Relaxed structures from a DFT study of an O vacancy near the interface of amorphous HfO2 on amorphous InGaZnO4

They can include metastable forms and reference structures, such as a clean host or a free molecule. Learned potentials proposed many of the starting structures, and made any amorphous part.

A reaction's end (Ga20H2Hf40In20O159Zn20, charge +2), relaxed in r2SCAN:
261
Lattice="11 0 0 0 11 0 0 0 26.3517" pbc="T T T"
O 7.852 1.017 0.026
O 6.053 8.408 0.149
In 1.714 9.284 0.223
O 5.191 0.101 0.461
H 9.48 4.809 0.525
O 4.402 5.693 0.461
In 9.572 2.024 0.717
Ga 0.932 4.271 0.745
O 3.426 8.25 0.666
Zn 5.185 2.033 0.971
O 10.085 5.436 0.963
O 0.145 7.785 1.147
O 7.69 9.828 1.543
Zn 6.965 7.539 1.64
O 7.168 5.457 1.768
In 4.806 9.585 1.8
O 0.69 10.249 1.815
In 1.815 1.048 1.878
In 9.7 9.434 1.856
Zn 7.247 0.64 2.023
O 0.562 2.862 2.038
O 1.767 5.377 1.992
O 3.594 2.168 2.167
In 3.639 6.61 2.182
O 6.597 2.48 2.303
O 8.731 7.528 2.501
Ga 0.682 6.799 2.609
O 9.175 1.225 2.694
Ga 8.774 5.632 2.757
O 5.335 7.79 2.813
O 3.163 10.48 2.792
Zn 6.085 4.213 2.872
Zn 3 3.765 2.965
H 9.004 3.961 3.08
O 2.006 7.891 3.13
O 5.828 10.903 3.368
O 4.468 4.956 3.482
Ga 1.609 9.674 3.603
Zn 4.187 0.945 3.701
O 10.5 5.944 3.733
Zn 8.04 2.439 3.869
In 0.162 3.902 3.877
O 10.3 9.407 3.94
O 1.204 0.659 4.059
O 7.798 6.028 4.518
In 10.176 0.487 4.601
O 2.042 4.025 4.617
In 9.089 7.814 4.681
In 5.706 7.302 4.801
Ga 6.785 10.46 4.846
O 6.714 3.351 4.989
O 3.608 6.871 4.984
O 7.225 8.728 5.054
O 8.143 0.726 5.23
O 10.185 2.71 5.213
O 3.712 1.758 5.367
O 2.058 9.492 5.445
In 3.659 4.883 5.607
Ga 7.287 4.855 5.874
In 2.004 0.672 6.112
Zn 5.375 2.206 6.098
Ga 2.969 8.069 6.178
O 5.928 0.156 6.326
O 5.687 5.713 6.267
O 10.955 10.818 6.494
O 9.91 7.614 6.563
O 4.752 8.507 6.712
Zn 0.393 8.881 6.862
Ga 10.618 3.121 6.985
Ga 7.714 1.02 7.109
O 0.077 4.842 7.413
O 8.344 4.928 7.377
O 1.807 7.493 7.451
Ga 4.862 10.181 7.487
O 0.995 1.989 7.614
O 3.296 4.553 7.602
Ga 9.748 6.152 7.633
O 6.459 2.32 7.68
O 3.12 10.744 7.712
O 9.179 2.212 7.768
Zn 5.565 7.009 7.761
O 8.455 10.622 8.045
Zn 1.738 5.66 8.147
In 10.382 0.448 8.461
O 7.222 7.292 8.687
In 7.784 3.513 8.94
O 0.576 9.592 8.855
O 5.761 10.459 9.032
Zn 2.008 2.307 9.193
Ga 4.197 4.56 9.307
O 4.518 6.471 9.27
In 7.56 9.224 9.265
Ga 2.369 10.027 9.281
O 10.268 6.715 9.357
Zn 5.484 1.422 9.462
O 3.926 2.697 9.552
O 6.094 4.502 10.026
O 3.65 8.935 9.994
O 2.404 5.423 10.12
Ga 10.89 8.384 10.106
O 2.138 0.5 10.298
O 7.17 1.981 10.267
O 10.082 0.971 10.426
O 9.035 3.999 10.571
In 6.337 6.621 10.573
Ga 3.159 7.173 10.557
O 9.259 9.078 10.614
Ga 9.635 5.721 10.801
O 1.332 2.787 10.965
O 1.401 7.939 11.074
O 6.476 8.794 11.081
Ga 4.912 9.861 11.125
O 5.052 0.688 11.316
In 8.295 0.662 11.366
Zn 0.637 0.618 11.579
In 3.381 1.855 11.593
O 8.183 6.46 11.63
Zn 6.751 3.343 11.717
Ga 1.707 4.436 11.662
O 0 5.232 11.921
O 4.546 6.762 11.887
O 3.504 3.937 12.129
In 9.867 3.232 12.433
In 8.58 8.462 12.571
O 0.26 9.944 12.555
O 4.216 9.416 12.789
O 7.927 2.178 12.882
Ga 4.468 5.241 12.893
Ga 1.054 8.328 12.972
O 8.035 10.51 13.024
O 10.768 1.556 13.202
O 6.192 4.541 13.152
O 2.63 1.005 13.329
O 2.01 6.686 13.437
O 10.385 7.489 13.369
Zn 5.511 8.256 13.488
O 1.177 3.917 13.595
Zn 7.764 5.799 13.73
O 7.21 7.628 13.85
O 9.382 4.596 13.986
Zn 10.279 10.713 13.963
Hf 0.213 5.724 14.133
Zn 3.27 10.318 14.161
Hf 1.42 2.122 14.464
Hf 7.416 0.96 14.616
O 4.253 5.504 14.722
O 1.843 8.848 14.739
O 5.651 2.247 15.047
Hf 2.986 7.12 15.26
O 4.704 8.204 15.319
Hf 5.672 4.224 15.388
O 8.963 10.866 15.385
O 0.663 0.299 15.522
O 8.427 2.344 15.72
O 7.338 5.202 15.698
O 6.086 10.82 15.72
O 2.874 2.604 15.844
O 1.639 5.65 15.822
O 0.086 2.775 15.934
O 10.19 6.005 15.92
O 3.346 10.717 16.068
Hf 9.188 4.252 16.193
Hf 4.522 1.251 16.503
Hf 9.994 1.139 16.571
Hf 1.305 9.717 16.707
Hf 5.836 9.027 16.762
O 7.517 8.043 16.918
O 2.404 7.833 17.135
O 10.808 8.243 17.133
O 5.375 4.247 17.325
Hf 0.604 6.393 17.44
Hf 1.759 3.324 17.477
O 10.887 4.321 17.647
O 10.463 10.585 17.837
O 5.089 7.38 17.901
O 5.843 1.438 18.027
O 8.31 4.596 17.972
Hf 6.745 6.084 18.123
Hf 9.041 8.735 18.125
O 9.333 1.98 18.303
O 3.466 2.248 18.259
O 2.243 10.223 18.357
O 2.121 5.111 18.549
O 5.098 9.889 18.529
O 7.961 10.386 18.573
O 1.027 1.949 18.668
Hf 3.546 8.459 18.991
Hf 5.21 3.188 19.126
O 8.119 7.155 19.177
Hf 9.819 3.791 19.3
O 10.598 6.076 19.327
Hf 9.638 0.427 19.629
Hf 6.297 0.218 19.73
Hf 2.559 0.81 19.655
O 5.844 5.259 19.688
O 1.671 7.725 19.685
O 9.986 8.827 19.983
O 6.836 2.461 20.137
O 4.553 1.234 20.368
Hf 1.399 5.719 20.366
O 0.47 0.146 20.618
O 8.643 4.779 20.573
O 2.971 9.883 20.621
O 0.442 3.983 20.717
O 4.269 7.563 20.655
O 9.636 2.212 20.783
O 4.161 3.796 20.777
O 8.1 0.139 20.935
Hf 9.274 6.713 20.884
Hf 0.806 9.082 21.02
O 2.273 1.947 21.37
O 5.973 9.889 21.449
Hf 4.696 5.678 21.56
Hf 7.544 3.477 21.692
Hf 0.38 2.184 21.817
O 0.184 6.978 21.762
O 7.881 7.801 21.853
O 2.569 5.886 21.986
Hf 4.175 9.179 22.23
Hf 4.123 2.293 22.287
O 6.534 5.152 22.28
Hf 7.867 9.75 22.389
O 2.076 8.643 22.618
O 10.067 9.489 22.564
O 4.015 0.181 22.832
O 6.15 2.372 22.851
O 9 5.664 22.892
O 5.096 7.337 23.092
O 4.167 4.248 23.209
O 8.655 2.893 23.303
O 0.613 0.776 23.433
Hf 1.551 6.907 23.43
O 0.403 3.351 23.488
Hf 7.244 6.684 23.53
O 8.516 0.055 24.021
O 7.234 8.714 24.131
O 3.257 2.082 24.279
Hf 9.726 4.383 24.276
Hf 10.405 10.374 24.315
O 6.119 0.281 24.546
O 3.969 9.227 24.514
Hf 7.232 2.011 24.589
O 0.125 5.974 24.659
O 2.98 6.297 24.713
Hf 4.119 0.201 24.845
Hf 1.244 2.041 24.949
O 5.902 5.795 24.901
O 0.601 8.598 24.902
Hf 4.035 4.34 25.164
O 8.465 6.309 25.289
Hf 4.6 7.396 25.302
O 5.607 3.035 25.691
O 8.336 3.592 25.723
Hf 10.124 7.261 25.832
Hf 7.275 10.002 25.765
O 10.828 0.783 25.895
O 10.815 3.358 25.911
O 9.3 9.205 25.904
O 2.379 0.352 26.116
O 2.327 3.611 26.069
Zn 6.948 4.898 26.269

A reaction's end (Ga20H2Hf40In20O159Zn20, charge +2), relaxed in r2SCAN:
261
Lattice="11 0 0 0 11 0 0 0 26.3517" pbc="T T T"
O 7.983 1.042 0.039
O 6.087 8.429 0.161
In 1.695 9.356 0.193
O 5.301 0.131 0.537
O 4.452 5.727 0.478
Ga 0.911 4.24 0.617
O 3.409 8.302 0.708
In 9.794 1.784 0.788
O 10.587 5.587 0.803
Zn 5.25 2.068 1.011
O 0.178 7.964 1.128
H 9.252 3.887 1.511
O 7.766 9.805 1.564
Zn 7.024 7.677 1.697
H 8.633 3.516 1.751
O 7.255 5.479 1.847
In 4.787 9.614 1.8
In 1.951 1.035 1.949
O 0.596 2.735 1.88
O 1.943 5.194 1.936
In 9.776 9.42 1.856
Zn 7.273 0.638 1.989
O 0.766 10.293 1.982
In 3.608 6.624 2.164
O 3.705 2.178 2.267
Ga 0.564 6.474 2.304
O 6.721 2.514 2.361
O 8.807 7.568 2.62
O 9.194 1.193 2.797
O 5.34 7.824 2.812
Zn 3.098 3.856 2.92
Zn 6.1 4.206 2.909
Ga 8.742 5.733 2.894
O 3.159 10.432 2.94
O 1.831 7.594 3.113
O 5.865 10.927 3.384
O 4.56 5.054 3.539
O 10.457 5.409 3.47
Ga 1.623 9.375 3.516
Zn 4.233 0.937 3.789
In 0.365 3.433 3.881
O 10.331 9.411 3.985
Zn 7.991 2.293 4.052
O 1.099 1.238 4.175
In 10.189 0.446 4.628
O 2.13 4.064 4.601
O 7.882 6.021 4.598
In 5.633 7.307 4.793
In 9.043 7.932 4.773
Ga 6.746 10.459 4.894
O 6.697 3.362 5.046
O 3.562 6.941 5.013
O 7.154 8.72 5.103
O 9.915 2.845 5.21
O 8.146 0.658 5.311
O 2.006 9.538 5.344
O 3.72 1.75 5.429
In 3.652 4.947 5.629
Ga 7.281 4.861 5.925
In 1.968 0.734 6.101
Zn 5.338 2.247 6.178
Ga 2.927 8.156 6.193
O 5.689 5.758 6.275
O 5.907 0.175 6.368
O 10.955 10.822 6.522
O 9.876 7.638 6.609
O 4.714 8.547 6.733
Zn 0.349 8.905 6.928
Ga 10.493 3.198 6.972
Ga 7.672 1.012 7.174
O 8.313 4.936 7.438
O 0.023 4.887 7.463
O 1.772 7.562 7.462
Ga 4.817 10.212 7.52
O 0.912 2.067 7.577
O 3.268 4.618 7.615
O 6.427 2.331 7.734
Ga 9.689 6.188 7.697
O 3.047 10.713 7.679
O 9.124 2.226 7.802
Zn 5.548 7.057 7.774
Zn 1.698 5.708 8.15
O 8.447 10.629 8.095
In 10.369 0.503 8.48
O 7.218 7.309 8.693
O 0.517 9.623 8.896
In 7.748 3.528 8.995
O 5.731 10.49 9.052
Zn 1.94 2.38 9.162
Ga 4.161 4.597 9.324
O 4.506 6.51 9.284
In 7.529 9.238 9.302
Ga 2.319 10.048 9.284
O 10.228 6.767 9.402
Zn 5.448 1.459 9.49
O 3.874 2.729 9.527
O 6.054 4.516 10.047
O 3.611 8.97 9.994
O 2.383 5.465 10.121
Ga 10.848 8.433 10.17
O 2.08 0.552 10.252
O 7.142 1.985 10.306
O 10.065 1.015 10.445
O 9.018 4.025 10.595
In 6.317 6.631 10.588
Ga 3.142 7.206 10.572
O 9.212 9.123 10.667
Ga 9.609 5.748 10.836
O 1.297 2.841 10.948
O 1.382 7.96 11.088
O 6.421 8.799 11.083
Ga 4.878 9.89 11.128
O 4.989 0.718 11.317
In 8.292 0.658 11.385
Zn 0.623 0.629 11.587
In 3.322 1.891 11.566
Ga 1.687 4.48 11.668
O 8.155 6.489 11.654
Zn 6.727 3.328 11.761
O 10.984 5.266 11.936
O 4.525 6.778 11.903
O 3.484 3.965 12.114
In 9.865 3.237 12.438
O 0.234 9.937 12.532
In 8.56 8.479 12.625
O 4.186 9.429 12.785
O 7.931 2.178 12.895
Ga 4.452 5.25 12.903
Ga 1.046 8.329 12.984
O 7.93 10.507 13.021
O 10.763 1.556 13.201
O 6.174 4.546 13.161
O 2.586 1.006 13.293
O 1.997 6.679 13.43
O 10.37 7.506 13.396
Zn 5.487 8.268 13.476
O 1.158 3.922 13.589
Zn 7.747 5.804 13.757
O 7.179 7.632 13.878
O 9.369 4.601 13.989
Zn 10.327 10.711 13.982
Hf 0.198 5.729 14.146
Zn 3.253 10.339 14.156
Hf 1.42 2.133 14.467
Hf 7.404 0.943 14.612
O 4.242 5.497 14.732
O 1.838 8.85 14.727
O 5.643 2.235 15.042
Hf 2.983 7.122 15.254
O 4.697 8.205 15.313
Hf 5.659 4.21 15.397
O 8.967 10.846 15.352
O 0.671 0.294 15.505
O 8.421 2.326 15.713
O 7.329 5.186 15.711
O 6.084 10.807 15.725
O 2.879 2.603 15.838
O 1.632 5.651 15.81
O 0.073 2.764 15.92
O 10.181 5.99 15.934
O 3.332 10.727 16.057
Hf 9.19 4.229 16.196
Hf 9.989 1.123 16.55
Hf 4.535 1.236 16.51
Hf 1.311 9.711 16.709
Hf 5.856 9 16.752
O 7.532 8.006 16.909
O 2.414 7.826 17.123
O 10.823 8.225 17.12
O 5.371 4.223 17.328
Hf 0.617 6.379 17.444
Hf 1.775 3.305 17.485
O 10.905 4.299 17.641
O 10.488 10.567 17.805
O 5.107 7.361 17.89
O 5.87 1.428 18.024
O 8.319 4.567 17.973
Hf 6.766 6.062 18.115
Hf 9.056 8.706 18.112
O 9.344 1.956 18.276
O 3.486 2.224 18.255
O 2.259 10.202 18.354
O 2.14 5.092 18.539
O 5.117 9.878 18.505
O 7.981 10.362 18.543
O 1.045 1.926 18.666
Hf 3.573 8.442 18.988
Hf 5.233 3.168 19.135
O 8.138 7.131 19.173
Hf 9.842 3.759 19.292
O 10.615 6.057 19.318
Hf 9.675 0.397 19.606
Hf 6.329 0.201 19.715
Hf 2.588 0.786 19.654
O 5.863 5.238 19.683
O 1.698 7.7 19.666
O 10.007 8.813 19.955
O 6.865 2.453 20.142
O 4.586 1.222 20.361
Hf 1.416 5.694 20.362
O 0.503 0.109 20.599
O 8.677 4.757 20.569
O 4.301 7.544 20.645
O 3.018 9.869 20.606
O 9.689 2.171 20.727
O 0.464 3.96 20.708
O 4.18 3.779 20.784
O 8.133 0.114 20.909
Hf 9.293 6.688 20.882
Hf 0.828 9.052 20.999
O 2.3 1.909 21.369
O 6.006 9.863 21.417
Hf 4.715 5.664 21.554
Hf 7.566 3.477 21.697
O 0.209 6.957 21.734
Hf 0.399 2.15 21.806
O 7.896 7.775 21.846
O 2.6 5.861 21.973
Hf 4.205 9.169 22.229
Hf 4.147 2.272 22.288
O 6.538 5.144 22.282
Hf 7.887 9.728 22.365
O 10.087 9.429 22.525
O 2.111 8.631 22.587
O 4.11 0.159 22.833
O 6.185 2.371 22.862
O 8.972 5.622 22.903
O 5.102 7.335 23.099
O 8.763 2.785 23.199
O 4.187 4.222 23.233
O 0.611 0.726 23.413
Hf 1.595 6.888 23.416
O 0.473 3.302 23.466
Hf 7.26 6.677 23.534
O 8.556 0.02 24.006
O 7.231 8.718 24.111
O 3.239 1.993 24.228
Hf 9.75 4.307 24.239
Hf 10.428 10.293 24.279
O 0.132 5.927 24.512
O 3.99 9.243 24.541
O 6.184 0.265 24.592
Hf 7.297 2.022 24.564
O 3.006 6.32 24.735
Hf 4.201 0.213 24.858
Hf 1.28 1.978 24.912
O 5.921 5.805 24.917
O 0.669 8.548 24.861
Hf 4.097 4.346 25.185
O 8.475 6.436 25.331
Hf 4.621 7.412 25.316
O 8.169 3.708 25.433
O 5.539 2.931 25.674
Hf 7.359 9.98 25.749
O 10.735 3.187 25.845
Hf 10.241 7.184 25.801
O 10.995 0.569 25.916
O 9.351 9.191 25.881
O 2.315 3.606 25.954
O 2.516 0.351 26.218
Zn 7.145 5.106 26.274

A reaction's end (Ga20H2Hf40In20O159Zn20, charge +2), relaxed in r2SCAN:
261
Lattice="11 0 0 0 11 0 0 0 26.3517" pbc="T T T"
O 6.061 8.412 0.167
In 1.741 9.302 0.175
O 5.14 0.102 0.457
In 9.354 2.052 0.539
O 4.347 5.693 0.48
O 3.43 8.248 0.697
Ga 0.84 4.342 0.79
Zn 5.248 2.038 0.97
O 10.384 5.604 1.06
O 0.235 7.954 1.078
Zn 6.981 7.479 1.622
O 7.754 9.9 1.554
O 7.228 5.435 1.717
In 9.758 9.477 1.805
In 4.84 9.566 1.798
O 0.753 10.302 1.825
In 1.942 1.013 1.905
Zn 7.256 0.664 2.053
O 1.824 5.274 2.133
O 3.664 2.161 2.202
O 6.713 2.505 2.263
O 0.607 2.884 2.281
In 3.655 6.608 2.258
Ga 8.971 5.596 2.443
Ga 0.661 6.774 2.436
O 8.796 7.507 2.362
H 10.775 2.345 2.46
O 9.383 1.417 2.621
O 5.387 7.78 2.807
O 3.219 10.438 2.835
Zn 6.221 4.232 2.932
Zn 3.096 3.774 2.993
H 9.095 4.038 3.039
O 1.977 7.831 3.124
O 5.878 10.903 3.365
O 4.573 4.942 3.505
Ga 1.628 9.624 3.584
Zn 4.238 0.906 3.735
O 10.525 6.074 3.762
Zn 8.204 2.511 3.87
O 10.316 9.42 3.899
O 1.268 0.651 4.074
In 0.322 4.19 4.159
O 7.754 6.074 4.519
In 10.252 0.476 4.604
In 9.154 7.75 4.597
O 2.214 3.947 4.721
In 5.827 7.282 4.789
Ga 6.878 10.461 4.819
O 3.705 6.879 4.947
O 6.809 3.364 4.969
O 7.323 8.74 5.007
O 8.225 0.756 5.179
O 10.242 2.782 5.188
O 3.793 1.699 5.4
O 2.077 9.463 5.433
In 3.791 4.907 5.647
Ga 7.348 4.88 5.873
In 2.055 0.661 6.113
Zn 5.458 2.212 6.069
Ga 3.036 8.063 6.143
O 6.032 0.15 6.311
O 5.737 5.695 6.321
O 9.956 7.61 6.519
O 0.006 10.816 6.491
O 4.812 8.515 6.693
Zn 0.447 8.859 6.824
Ga 10.647 3.103 6.995
Ga 7.766 1.012 7.091
O 0.148 4.85 7.291
O 8.415 4.918 7.374
O 1.875 7.47 7.414
Ga 4.927 10.192 7.46
O 1.031 1.983 7.616
O 3.348 4.541 7.623
Ga 9.812 6.154 7.593
O 6.514 2.322 7.664
O 3.177 10.732 7.7
O 9.22 2.196 7.766
Zn 5.593 7.028 7.772
O 8.505 10.608 8.02
Zn 1.792 5.652 8.131
In 10.428 0.422 8.46
O 7.254 7.292 8.692
O 0.632 9.567 8.831
In 7.812 3.514 8.935
O 5.808 10.466 9.014
Zn 2.049 2.303 9.19
Ga 4.234 4.557 9.32
O 4.55 6.475 9.281
O 10.335 6.683 9.326
In 7.602 9.225 9.254
Ga 2.42 10.022 9.268
Zn 5.513 1.413 9.458
O 3.964 2.688 9.565
O 6.125 4.5 10.032
O 3.69 8.934 10.006
O 2.432 5.418 10.12
Ga 10.938 8.361 10.08
O 2.164 0.492 10.286
O 7.195 1.984 10.262
O 10.107 0.942 10.418
O 9.095 3.984 10.539
In 6.365 6.626 10.576
Ga 3.189 7.17 10.562
O 9.306 9.042 10.591
Ga 9.67 5.713 10.777
O 1.36 2.777 10.959
O 1.434 7.931 11.077
O 6.519 8.804 11.078
Ga 4.946 9.855 11.142
O 5.083 0.682 11.319
In 8.316 0.667 11.364
Zn 0.663 0.605 11.575
In 3.404 1.846 11.595
O 8.217 6.443 11.611
Zn 6.746 3.332 11.718
Ga 1.726 4.429 11.658
O 0.024 5.233 11.916
O 4.571 6.764 11.894
O 3.522 3.933 12.132
In 9.879 3.236 12.428
In 8.605 8.45 12.549
O 0.283 9.943 12.565
O 4.251 9.418 12.805
O 7.931 2.175 12.88
Ga 4.479 5.242 12.896
Ga 1.067 8.323 12.973
O 8.089 10.505 13.021
O 10.772 1.552 13.189
O 6.2 4.534 13.153
O 2.639 0.997 13.326
O 2.023 6.681 13.448
O 10.402 7.482 13.367
Zn 5.53 8.248 13.512
O 1.185 3.91 13.59
Zn 7.777 5.788 13.72
O 7.232 7.616 13.826
Zn 10.261 10.713 13.948
O 9.392 4.594 13.979
Hf 0.224 5.717 14.132
Zn 3.276 10.31 14.165
Hf 1.42 2.111 14.458
Hf 7.419 0.964 14.621
O 4.259 5.503 14.725
O 1.852 8.843 14.744
O 5.651 2.248 15.049
Hf 2.989 7.114 15.273
O 4.708 8.198 15.331
Hf 5.675 4.223 15.393
O 8.962 10.874 15.392
O 0.66 0.3 15.524
O 8.425 2.35 15.717
O 7.34 5.201 15.688
O 6.085 10.823 15.72
O 2.87 2.603 15.837
O 1.641 5.64 15.836
O 0.086 2.784 15.924
O 10.192 6.007 15.914
O 3.348 10.711 16.073
Hf 9.181 4.26 16.194
Hf 4.508 1.256 16.5
Hf 9.995 1.148 16.575
Hf 1.291 9.713 16.703
Hf 5.821 9.041 16.777
O 7.498 8.052 16.911
O 2.393 7.833 17.142
O 10.795 8.246 17.132
O 5.369 4.258 17.331
Hf 0.591 6.396 17.447
Hf 1.742 3.332 17.463
O 10.868 4.322 17.649
O 10.434 10.585 17.84
O 5.074 7.387 17.918
O 5.81 1.444 18.033
O 8.296 4.603 17.97
Hf 6.718 6.082 18.138
Hf 9.018 8.744 18.116
O 9.308 1.986 18.297
O 3.437 2.261 18.257
O 2.218 10.228 18.355
O 5.071 9.897 18.542
O 0.998 1.946 18.636
O 2.097 5.11 18.561
O 7.926 10.385 18.575
Hf 3.523 8.466 19
Hf 5.169 3.197 19.135
O 8.095 7.163 19.173
Hf 9.799 3.796 19.301
O 10.575 6.075 19.329
Hf 9.602 0.432 19.626
Hf 6.259 0.232 19.738
Hf 2.517 0.821 19.651
O 5.823 5.257 19.706
O 1.645 7.725 19.685
O 9.956 8.816 19.978
O 6.802 2.472 20.129
O 4.508 1.254 20.372
Hf 1.366 5.717 20.375
O 0.437 0.148 20.612
O 8.618 4.794 20.569
O 2.94 9.892 20.619
O 0.405 3.988 20.745
O 4.239 7.573 20.67
O 9.618 2.208 20.768
O 4.114 3.818 20.788
O 8.061 0.142 20.934
Hf 9.243 6.732 20.882
Hf 0.776 9.086 21.009
O 2.214 1.962 21.366
O 5.925 9.903 21.459
Hf 4.646 5.697 21.583
Hf 7.49 3.521 21.672
Hf 0.325 2.185 21.849
O 0.149 6.987 21.765
O 7.83 7.796 21.849
O 2.531 5.901 21.998
Hf 4.126 9.194 22.244
Hf 4.046 2.317 22.294
O 6.481 5.17 22.301
Hf 7.819 9.748 22.383
O 10.016 9.496 22.544
O 2.042 8.656 22.608
O 3.947 0.197 22.841
O 6.082 2.372 22.809
O 8.952 5.665 22.902
O 5.045 7.361 23.121
O 8.61 2.899 23.245
O 4.113 4.26 23.234
Hf 1.507 6.927 23.44
O 0.585 0.768 23.45
O 0.33 3.338 23.54
Hf 7.212 6.686 23.55
O 8.478 0.068 24.011
O 7.225 8.7 24.132
O 3.183 2.111 24.297
Hf 9.655 4.395 24.304
Hf 10.372 10.349 24.303
O 6.068 0.215 24.494
Hf 7.166 1.963 24.488
O 0.09 5.958 24.648
O 3.885 9.241 24.563
O 2.931 6.308 24.732
Hf 4.079 0.222 24.849
O 5.87 5.809 24.924
O 0.58 8.583 24.869
Hf 1.173 2.043 24.994
Hf 3.965 4.324 25.196
O 8.466 6.245 25.32
Hf 4.551 7.389 25.335
O 8.228 3.509 25.624
O 5.531 3.006 25.654
Hf 7.254 9.984 25.762
O 10.729 0.773 25.885
Hf 10.13 7.221 25.866
O 9.272 9.177 25.879
O 10.745 3.346 26.002
O 2.333 0.389 26.125
O 2.238 3.618 26.134
Zn 6.949 4.876 26.24
O 7.688 1 26.337
